Relaxed crystal structures

Ta3Si (P42/n), no spin, relaxed in r2SCAN+rVV10:
{"group": "P4_2/n", "origin": 2, "cell": {"a": 10.146, "c": 5.18}, "sites": [["Ta", "8g", 0.1642, 0.6496, 0.7193], ["Ta", "8g", 0.104, 0.2686, 0.5243], ["Ta", "8g", 0.0627, 0.5365, 0.2361], ["Si", "8g", 0.045, 0.2804, 0.0307]]}

Ta3SiBi2 (P-1), no spin, relaxed in r2SCAN+rVV10:
{"group": "P-1", "cell": {"a": 3.397, "b": 6.879, "c": 68.604, "alpha": 89.96, "beta": 90.01, "gamma": 89.99}, "sites": [["Ta", "2i", 0.2521, 0.3478, 0.2452], ["Ta", "2i", 0.2503, 0.7255, 0.2142], ["Ta", "2i", 0.2509, 0.2308, 0.1978], ["Ta", "2i", 0.2507, 0.8442, 0.1685], ["Ta", "2i", 0.2506, 0.4467, 0.1488], ["Ta", "2i", 0.2504, 0.9459, 0.0994], ["Ta", "2i", 0.2503, 0.3434, 0.0796], ["Ta", "2i", 0.2502, 0.7285, 0.0497], ["Ta", "2i", 0.2501, 0.2288, 0.033], ["Ta", "2i", 0.25, 0.8439, 0.0031], ["Ta", "2i", 0.2499, 0.4471, 0.9833], ["Ta", "2i", 0.2497, 0.9476, 0.9339], ["Ta", "2i", 0.2496, 0.3448, 0.9142], ["Ta", "2i", 0.2495, 0.7303, 0.8844], ["Ta", "2i", 0.2494, 0.2304, 0.8676], ["Ta", "2i", 0.2493, 0.8444, 0.8378], ["Ta", "2i", 0.2491, 0.446, 0.8179], ["Ta", "2i", 0.2486, 0.9406, 0.7689], ["Si", "2i", 0.2506, 0.0639, 0.1359], ["Si", "2i", 0.2505, 0.5636, 0.1122], ["Si", "2i", 0.2499, 0.065, 0.9705], ["Si", "2i", 0.2498, 0.5652, 0.9468], ["Si", "2i", 0.2494, 0.0628, 0.8052], ["Si", "2i", 0.249, 0.5697, 0.7817], ["Bi", "2i", 0.2495, 0.3006, 0.747], ["Bi", "2i", 0.2376, 0.8373, 0.7244], ["Bi", "2i", 0.1523, 0.7506, 0.3004], ["Bi", "2i", 0.1685, 0.9668, 0.3399], ["Bi", "2i", 0.1216, 0.1814, 0.3841], ["Bi", "2i", 0.1308, 0.387, 0.425], ["Bi", "2i", 0.1282, 0.5956, 0.4684], ["Bi", "2i", 0.1316, 0.7999, 0.5101], ["Bi", "2i", 0.1315, 0.009, 0.553], ["Bi", "2i", 0.1439, 0.2135, 0.5947], ["Bi", "2i", 0.1199, 0.4248, 0.6382], ["Bi", "2i", 0.135, 0.628, 0.6793]]}

Ta3SiBi2 (P-1), relaxed in r2SCAN:
{"group": "P-1", "cell": {"a": 3.412, "b": 6.889, "c": 46.42, "alpha": 94.23, "beta": 92.32, "gamma": 90.01}, "sites": [["Ta", "2i", 0.116, 0.2294, 0.2577], ["Ta", "2i", 0.1435, 0.6299, 0.3048], ["Ta", "2i", 0.1551, 0.1464, 0.3288], ["Ta", "2i", 0.1799, 0.7819, 0.3724], ["Ta", "2i", 0.1958, 0.3987, 0.4017], ["Ta", "2i", 0.2365, 0.9343, 0.4752], ["Ta", "2i", 0.2525, 0.3465, 0.5047], ["Ta", "2i", 0.277, 0.7538, 0.549], ["Ta", "2i", 0.2906, 0.2661, 0.5738], ["Ta", "2i", 0.3151, 0.9021, 0.618], ["Ta", "2i", 0.331, 0.5183, 0.6478], ["Ta", "2i", 0.3754, 0.0471, 0.7203], ["Si", "2i", 0.2065, 0.0254, 0.421], ["Si", "2i", 0.2259, 0.5424, 0.4562], ["Si", "2i", 0.3415, 0.1441, 0.6664], ["Si", "2i", 0.3616, 0.6691, 0.7017], ["Bi", "2i", 0.889, 0.0691, 0.9483], ["Bi", "2i", 0.1301, 0.158, 0.1226], ["Bi", "2i", 0.2246, 0.3774, 0.1831], ["Bi", "2i", 0.0957, 0.7117, 0.9914], ["Bi", "2i", 0.378, 0.4241, 0.7518], ["Bi", "2i", 0.4192, 1.0005, 0.7864], ["Bi", "2i", 0.0158, 0.4689, 0.92], ["Bi", "2i", -0.0028, 0.2645, 0.8594]]}

Ta3SiBi2 (Cm), relaxed in r2SCAN:
{"group": "Cm", "cell": {"a": 8.854, "b": 5.03, "c": 82.417, "beta": 88.51}, "sites": [["Ta", "2a", 0.335, 0, 0], ["Ta", "2a", 0.6685, 0, -0.0013], ["Ta", "2a", -0.0014, 0, 0.0125], ["Ta", "2a", 0.4941, 0, 0.0309], ["Ta", "4b", 0.2442, 0.2503, 0.0309], ["Ta", "2a", -0.0101, 0, 0.0492], ["Ta", "2a", 0.323, 0, 0.0633], ["Ta", "2a", 0.6508, 0, 0.0632], ["Ta", "2a", -0.0183, 0, 0.0824], ["Ta", "2a", 0.4773, 0, 0.1002], ["Ta", "2a", 0.1368, 0, 0.1171], ["Ta", "2a", 0.8101, 0, 0.1171], ["Ta", "2a", 0.4694, 0, 0.1345], ["Ta", "2a", -0.035, 0, 0.1525], ["Ta", "2a", 0.2981, 0, 0.1699], ["Ta", "2a", 0.6238, 0, 0.1699], ["Ta", "2a", -0.0432, 0, 0.1872], ["Ta", "2a", 0.4524, 0, 0.2053], ["Ta", "2a", 0.1111, 0, 0.2226], ["Ta", "2a", 0.7852, 0, 0.2226], ["Ta", "2a", 0.444, 0, 0.24], ["Ta", "2a", -0.0604, 0, 0.258], ["Ta", "2a", 0.2726, 0, 0.2754], ["Ta", "2a", 0.5985, 0, 0.2754], ["Ta", "2a", -0.0688, 0, 0.2927], ["Ta", "2a", 0.4269, 0, 0.3108], ["Ta", "2a", 0.0859, 0, 0.3281], ["Ta", "2a", 0.7593, 0, 0.3281], ["Ta", "2a", 0.4185, 0, 0.3451], ["Ta", "2a", -0.0857, 0, 0.363], ["Ta", "2a", 0.2459, 0, 0.3819], ["Ta", "2a", 0.5736, 0, 0.3819], ["Ta", "2a", -0.0931, 0, 0.3959], ["Ta", "4b", 0.1528, 0.2498, 0.4132], ["Ta", "2a", -0.1019, 0, 0.4306], ["Ta", "2a", 0.2313, 0, 0.4439], ["Ta", "2a", 0.556, 0, 0.4428], ["Si", "2a", 0.4031, 0, 0.4122], ["Si", "4b", 0.2298, 0.2499, 0.0904], ["Si", "4b", 0.2172, 0.25, 0.1435], ["Si", "4b", 0.2046, 0.25, 0.1962], ["Si", "4b", 0.1918, 0.25, 0.249], ["Si", "4b", 0.179, 0.25, 0.3017], ["Si", "4b", 0.1662, 0.2501, 0.3548], ["Bi", "2a", -0.116, 0, 0.4646], ["Bi", "2a", 0.1923, 0, 0.4836], ["Bi", "2a", 0.5479, 0, 0.5017], ["Bi", "2a", 0.8209, 0, 0.5239], ["Bi", "2a", 0.2041, 0, 0.5436], ["Bi", "2a", 0.4728, 0, 0.5658], ["Bi", "2a", 0.8548, 0, 0.5854], ["Bi", "2a", 0.123, 0, 0.6076], ["Bi", "2a", 0.5048, 0, 0.6272], ["Bi", "2a", 0.7732, 0, 0.6493], ["Bi", "2a", 0.1551, 0, 0.669], ["Bi", "2a", 0.4234, 0, 0.6911], ["Bi", "2a", 0.8054, 0, 0.7108], ["Bi", "2a", 0.0736, 0, 0.7329], ["Bi", "2a", 0.4557, 0, 0.7527], ["Bi", "2a", 0.7242, 0, 0.7747], ["Bi", "2a", 0.1064, 0, 0.7944], ["Bi", "2a", 0.3753, 0, 0.8165], ["Bi", "2a", 0.7576, 0, 0.8362], ["Bi", "2a", 0.0271, 0, 0.8582], ["Bi", "2a", 0.41, 0, 0.878], ["Bi", "2a", 0.6807, 0, 0.8998], ["Bi", "2a", 0.0648, 0, 0.9196], ["Bi", "2a", 0.3417, 0, 0.9413], ["Bi", "2a", 0.6943, 0, 0.9595], ["Bi", "2a", 0.0066, 0, 0.9782]]}
